Relaxed structures: Pmc21 AlGaN2(100) [wurtzite (11-20)] on P63/mmc K3P(10-10)

2 cells of AlGaN2(100) on 1 of K3P(10-10), with [010] along [1-210]; the film is strained by +3.8% and −2.1% in the plane and −0.5% along its normal. The learned potential PET-MAD placed the film on the substrate, for up to three pairs of terminations. DFT then relaxed up to 6 Å on each side of the interface, with the rest of the substrate held and the rest of the film rigid, and the same atoms of each slab alone.

The interface (24 Al, 24 Ga, 30 K, 48 N and 10 P atoms), relaxed in r2SCAN+rVV10:
136
Lattice="5.6418 0 0 0 9.967 0 0 0 56" pbc="T T F"
K 2.826 7.478 6.598
K 5.64 0.736 8.126
K 5.637 4.244 8.117
P 5.631 7.471 8.368
P 2.815 2.488 9.747
K 2.814 5.769 9.917
K 2.818 9.175 9.924
K 5.638 2.49 11.417
K 0 7.466 11.582
K 2.821 0.808 13.152
K 2.821 4.175 13.152
P 2.821 7.475 13.152
P 0 2.492 14.78
K 0 5.792 14.78
K 0 9.159 14.78
K 2.821 2.492 16.409
K 2.821 7.475 16.409
K 0 0.808 18.038
K 0 4.175 18.038
P 0 7.475 18.038
P 2.821 2.492 19.666
K 2.821 5.792 19.666
K 2.821 9.159 19.666
K 0 2.492 21.295
K 0 7.475 21.295
K 2.821 0.808 22.924
K 2.821 4.175 22.924
P 2.821 7.475 22.924
P 0 2.492 24.552
K 0 5.792 24.552
K 0 9.159 24.552
K 2.805 2.805 26.247
K 2.839 7.553 26.236
K 0.056 0.938 27.427
P 0.03 7.717 27.79
K 5.445 4.484 28.238
P 2.886 2.751 29.457
K 3.121 9.282 29.593
K 2.337 5.913 29.711
K 0.356 1.518 30.531
Ga 3.125 2.512 31.875
N 2.986 0.599 32.247
N 4.918 3.118 32.322
N 3.038 5.667 32.303
N 4.935 8.139 32.341
Ga 4.745 4.917 32.482
Ga 3.234 7.46 32.605
Ga 4.652 9.924 32.666
N 2.058 3.139 33.699
Al 2.071 0.118 33.789
Al 0.249 2.591 33.794
Al 2.075 4.999 33.761
N 0.289 5.663 33.809
Al 0.259 7.537 33.815
N 0.276 0.704 33.851
N 2.027 8.188 33.868
Ga 3.052 2.573 35.288
Ga 4.918 0.074 35.446
N 3.029 0.616 35.381
N 4.956 3.108 35.392
Ga 4.923 5.047 35.405
N 3.018 5.585 35.371
Ga 3.048 7.536 35.436
N 4.948 8.084 35.405
Al 2.103 0.083 36.941
Al 0.245 2.571 36.939
N 2.063 3.152 36.917
Al 2.104 5.031 36.935
N 0.297 5.66 36.946
N 0.295 0.684 36.96
Al 0.244 7.541 36.954
N 2.046 8.161 36.961
Ga 4.933 0.076 38.505
N 3.033 0.604 38.505
Ga 3.054 2.558 38.504
N 4.95 3.109 38.504
Ga 4.933 5.06 38.505
N 3.033 5.587 38.505
Ga 3.054 7.541 38.504
N 4.95 8.092 38.504
Al 2.104 0.061 40.068
N 0.296 0.678 40.068
Al 0.243 2.562 40.067
N 2.059 3.157 40.066
Al 2.104 5.045 40.068
N 0.296 5.661 40.068
Al 0.243 7.546 40.067
N 2.059 8.14 40.066
Ga 4.933 0.076 41.63
N 3.033 0.604 41.63
Ga 3.054 2.558 41.629
N 4.95 3.109 41.629
Ga 4.933 5.06 41.63
N 3.033 5.587 41.63
Ga 3.054 7.541 41.629
N 4.95 8.092 41.629
Al 2.104 0.061 43.193
N 0.296 0.678 43.193
Al 0.243 2.562 43.192
N 2.059 3.157 43.192
Al 2.104 5.045 43.193
N 0.296 5.661 43.193
Al 0.243 7.546 43.192
N 2.059 8.14 43.192
N 3.04 0.61 44.749
N 4.951 3.105 44.749
N 3.04 5.593 44.749
N 4.951 8.089 44.749
Ga 4.934 0.074 44.751
Ga 3.058 2.562 44.753
Ga 4.934 5.057 44.751
Ga 3.058 7.545 44.753
Al 2.101 0.065 46.29
N 0.285 0.669 46.316
Al 0.25 2.558 46.288
N 2.066 3.16 46.316
Al 2.101 5.049 46.29
N 0.285 5.653 46.316
Al 0.25 7.541 46.288
N 2.066 8.143 46.316
Ga 4.919 0.076 47.926
N 3.041 0.621 47.876
Ga 3.072 2.569 47.928
N 4.951 3.112 47.875
Ga 4.919 5.06 47.926
N 3.041 5.604 47.876
Ga 3.072 7.552 47.928
N 4.951 8.096 47.875
Al 0.433 2.465 49.205
Al 1.915 4.957 49.206
Al 0.433 7.448 49.205
Al 1.915 9.94 49.206
N 0.288 0.706 49.42
N 2.06 3.197 49.42
N 0.288 5.689 49.42
N 2.06 8.181 49.42

The strained slab of Pmc21 AlGaN2(100) [wurtzite (11-20)] alone (24 Al, 24 Ga and 48 N atoms), relaxed in r2SCAN+rVV10:
96
Lattice="5.6418 0 0 0 9.967 0 0 0 30.24" pbc="T T F"
N 3.046 0.666 6.562
N 4.942 3.158 6.562
N 3.046 5.649 6.563
N 4.942 8.141 6.562
Ga 3.227 2.479 6.73
Ga 4.761 4.971 6.73
Ga 3.227 7.463 6.73
Ga 4.761 9.954 6.73
Al 2.09 0.09 8.041
Al 0.257 2.582 8.041
Al 2.09 5.073 8.041
Al 0.257 7.565 8.041
N 0.297 0.703 8.072
N 2.049 3.195 8.072
N 0.297 5.686 8.072
N 2.049 8.178 8.072
N 3.029 0.625 9.647
N 4.959 3.118 9.646
N 3.029 5.608 9.647
N 4.959 8.101 9.646
Ga 4.928 0.085 9.658
Ga 3.06 2.576 9.658
Ga 4.928 5.069 9.658
Ga 3.06 7.56 9.658
Al 2.103 0.084 11.201
N 0.294 0.694 11.205
Al 0.244 2.579 11.202
N 2.053 3.183 11.205
Al 2.103 5.067 11.201
N 0.294 5.678 11.205
Al 0.243 7.562 11.202
N 2.053 8.166 11.205
Ga 4.934 0.094 12.764
N 3.035 0.622 12.764
Ga 3.056 2.576 12.763
N 4.952 3.127 12.763
Ga 4.934 5.078 12.764
N 3.035 5.605 12.764
Ga 3.056 7.559 12.763
N 4.952 8.11 12.763
Al 2.106 0.079 14.326
N 0.298 0.696 14.326
Al 0.244 2.58 14.326
N 2.061 3.175 14.325
Al 2.106 5.063 14.326
N 0.298 5.679 14.326
Al 0.244 7.564 14.326
N 2.061 8.159 14.325
Ga 4.934 0.094 15.889
N 3.035 0.622 15.889
Ga 3.056 2.576 15.888
N 4.952 3.127 15.888
Ga 4.934 5.078 15.889
N 3.035 5.605 15.889
Ga 3.056 7.559 15.888
N 4.952 8.11 15.888
Al 2.106 0.079 17.451
N 0.298 0.696 17.451
Al 0.244 2.58 17.451
N 2.061 3.175 17.45
Al 2.106 5.063 17.451
N 0.298 5.679 17.451
Al 0.244 7.564 17.451
N 2.061 8.159 17.45
Ga 4.936 0.092 19.01
N 3.042 0.628 19.008
Ga 3.06 2.58 19.012
N 4.953 3.123 19.007
Ga 4.936 5.075 19.01
N 3.042 5.611 19.008
Ga 3.06 7.564 19.012
N 4.953 8.107 19.007
Al 2.103 0.083 20.548
Al 0.252 2.576 20.547
Al 2.103 5.067 20.548
Al 0.252 7.559 20.547
N 0.286 0.688 20.575
N 2.068 3.178 20.575
N 0.286 5.671 20.575
N 2.068 8.161 20.575
N 3.043 0.639 22.135
N 4.953 3.13 22.134
N 3.043 5.622 22.135
N 4.953 8.114 22.134
Ga 4.921 0.094 22.185
Ga 3.074 2.587 22.187
Ga 4.921 5.078 22.185
Ga 3.074 7.57 22.187
Al 0.435 2.483 23.464
Al 1.916 4.975 23.465
Al 0.435 7.466 23.464
Al 1.916 9.958 23.465
N 0.29 0.724 23.679
N 2.062 3.216 23.679
N 0.29 5.707 23.679
N 2.062 8.199 23.679

The interface (24 Al, 24 Ga, 30 K, 48 N and 10 P atoms), relaxed in r2SCAN+rVV10:
136
Lattice="5.6418 0 0 0 9.967 0 0 0 56" pbc="T T F"
K 2.826 7.478 6.62
K 5.64 0.736 8.147
K 5.637 4.244 8.139
P 5.631 7.471 8.39
P 2.815 2.488 9.768
K 2.814 5.769 9.939
K 2.818 9.175 9.946
K 5.638 2.49 11.439
K 0 7.466 11.604
K 2.821 0.808 13.173
K 2.821 4.175 13.173
P 2.821 7.475 13.173
P 0 2.492 14.802
K 0 5.792 14.802
K 0 9.159 14.802
K 2.821 2.492 16.431
K 2.821 7.475 16.431
K 0 0.808 18.059
K 0 4.175 18.059
P 0 7.475 18.059
P 2.821 2.492 19.688
K 2.821 5.792 19.688
K 2.821 9.159 19.688
K 0 2.492 21.317
K 0 7.475 21.317
K 2.821 0.808 22.945
K 2.821 4.175 22.945
P 2.821 7.475 22.945
P 0 2.492 24.574
K 0 5.792 24.574
K 0 9.159 24.574
K 2.812 7.583 26.238
K 2.837 2.868 26.273
K 5.567 0.974 27.432
P 5.633 7.736 27.839
K 0.17 4.474 28.373
P 2.9 2.813 29.494
K 2.622 9.396 29.548
K 3.141 6.012 29.579
K 5.418 1.564 30.567
Al 2.649 2.573 31.958
N 2.78 0.718 32.23
N 0.932 3.243 32.28
N 2.713 5.781 32.275
N 0.961 8.258 32.325
Al 1.093 4.993 32.507
Al 2.568 7.515 32.619
Al 1.207 0.01 32.692
N 3.673 3.14 33.7
Ga 3.755 0.183 33.788
Ga 5.58 2.664 33.783
Ga 3.737 5.067 33.75
N 5.611 5.667 33.835
Ga 5.57 7.605 33.81
N 5.63 0.703 33.876
N 3.717 8.183 33.889
Al 2.758 2.636 35.313
N 2.719 0.745 35.385
N 0.942 3.24 35.391
Al 0.908 5.118 35.419
N 2.725 5.721 35.373
Al 2.77 7.608 35.45
N 0.955 8.22 35.41
Al 0.909 0.145 35.462
Ga 3.711 0.154 36.95
Ga 5.591 2.646 36.947
N 3.687 3.163 36.924
Ga 3.708 5.109 36.941
N 5.601 0.693 36.977
N 5.604 5.668 36.96
Ga 5.592 7.615 36.964
N 3.706 8.166 36.977
Al 0.9 0.146 38.516
N 2.717 0.74 38.515
Al 2.761 2.628 38.516
N 0.954 3.245 38.517
Al 0.9 5.129 38.516
N 2.717 5.724 38.515
Al 2.761 7.612 38.516
N 0.954 8.228 38.517
Ga 3.711 0.141 40.078
N 5.607 0.692 40.078
Ga 5.59 2.643 40.079
N 3.691 3.17 40.079
Ga 3.711 5.125 40.078
N 5.607 5.676 40.078
Ga 5.59 7.627 40.079
N 3.691 8.154 40.079
Al 0.9 0.146 41.641
N 2.717 0.74 41.64
Al 2.761 2.628 41.641
N 0.954 3.245 41.642
Al 0.9 5.129 41.641
N 2.717 5.724 41.64
Al 2.761 7.612 41.641
N 0.954 8.228 41.642
Ga 3.711 0.141 43.203
N 5.607 0.692 43.203
Ga 5.59 2.643 43.204
N 3.691 3.17 43.204
Ga 3.711 5.125 43.203
N 5.607 5.676 43.203
Ga 5.59 7.627 43.204
N 3.691 8.154 43.204
Al 0.9 0.142 44.76
N 2.708 0.746 44.761
Al 2.758 2.63 44.762
N 0.949 3.24 44.763
Al 0.9 5.125 44.76
N 2.708 5.729 44.761
Al 2.758 7.614 44.762
N 0.949 8.224 44.763
Ga 3.715 0.144 46.299
N 5.617 0.683 46.325
Ga 5.582 2.636 46.3
N 3.68 3.173 46.326
Ga 3.715 5.128 46.299
N 5.617 5.666 46.325
Ga 5.582 7.62 46.3
N 3.68 8.156 46.326
Al 0.918 0.142 47.921
N 2.709 0.754 47.895
Al 2.738 2.634 47.922
N 0.945 3.246 47.897
Al 0.918 5.126 47.921
N 2.709 5.737 47.895
Al 2.738 7.618 47.922
N 0.945 8.229 47.897
Ga 3.895 0.037 49.22
Ga 5.402 2.529 49.221
Ga 3.895 5.021 49.22
Ga 5.402 7.513 49.221
N 5.604 0.72 49.405
N 3.691 3.212 49.406
N 5.604 5.704 49.405
N 3.691 8.195 49.406

The strained slab of Pmc21 AlGaN2(100) [wurtzite (11-20)] alone (24 Al, 24 Ga and 48 N atoms), relaxed in r2SCAN+rVV10:
96
Lattice="5.6418 0 0 0 9.967 0 0 0 30.24" pbc="T T F"
N 2.73 0.8 6.555
N 0.955 3.292 6.555
N 2.73 5.784 6.555
N 0.955 8.275 6.555
Al 1.099 0.07 6.764
Al 2.586 2.562 6.764
Al 1.099 5.053 6.764
Al 2.586 7.545 6.764
Ga 3.739 0.172 8.053
N 5.619 0.716 8.105
Ga 5.587 2.664 8.054
N 3.707 3.208 8.105
Ga 3.739 5.156 8.053
N 5.619 5.7 8.105
Ga 5.587 7.648 8.054
N 3.707 8.192 8.105
Al 0.916 0.164 9.688
N 2.73 0.767 9.665
Al 2.769 2.654 9.688
N 0.955 3.26 9.665
Al 0.916 5.147 9.688
N 2.73 5.75 9.665
Al 2.769 7.638 9.688
N 0.955 8.243 9.665
Ga 3.723 0.164 11.224
N 5.616 0.709 11.232
Ga 5.604 2.659 11.226
N 3.709 3.198 11.234
Ga 3.723 5.147 11.224
N 5.616 5.693 11.232
Ga 5.604 7.643 11.226
N 3.709 8.181 11.233
Al 0.909 0.167 12.789
N 2.726 0.762 12.789
Al 2.771 2.65 12.79
N 0.963 3.266 12.79
Al 0.909 5.151 12.789
N 2.726 5.745 12.789
Al 2.771 7.633 12.79
N 0.963 8.25 12.79
Ga 3.721 0.163 14.351
N 5.616 0.714 14.351
Ga 5.599 2.665 14.352
N 3.7 3.192 14.352
Ga 3.721 5.146 14.351
N 5.616 5.697 14.351
Ga 5.599 7.648 14.352
N 3.7 8.176 14.352
Al 0.909 0.167 15.914
N 2.726 0.762 15.914
Al 2.771 2.65 15.915
N 0.963 3.266 15.915
Al 0.909 5.151 15.914
N 2.726 5.745 15.914
Al 2.771 7.633 15.915
N 0.963 8.25 15.915
Ga 3.721 0.163 17.476
N 5.616 0.714 17.476
Ga 5.599 2.665 17.477
N 3.7 3.192 17.477
Ga 3.721 5.146 17.476
N 5.616 5.697 17.476
Ga 5.599 7.648 17.477
N 3.7 8.176 17.477
Al 0.909 0.163 19.033
N 2.717 0.767 19.034
Al 2.767 2.652 19.035
N 0.958 3.262 19.037
Al 0.909 5.147 19.033
N 2.717 5.751 19.034
Al 2.767 7.635 19.035
N 0.958 8.245 19.037
Ga 3.724 0.166 20.572
N 5.627 0.704 20.598
Ga 5.591 2.658 20.573
N 3.69 3.194 20.599
Ga 3.724 5.149 20.572
N 5.627 5.688 20.598
Ga 5.591 7.641 20.573
N 3.69 8.178 20.599
Al 0.927 0.164 22.194
N 2.719 0.775 22.169
Al 2.748 2.656 22.196
N 0.955 3.268 22.17
Al 0.927 5.147 22.194
N 2.719 5.759 22.169
Al 2.748 7.639 22.196
N 0.955 8.251 22.17
Ga 3.904 0.059 23.493
Ga 5.412 2.551 23.495
Ga 3.904 5.043 23.493
Ga 5.412 7.534 23.495
N 5.614 0.742 23.679
N 3.701 3.233 23.679
N 5.614 5.725 23.679
N 3.701 8.217 23.679
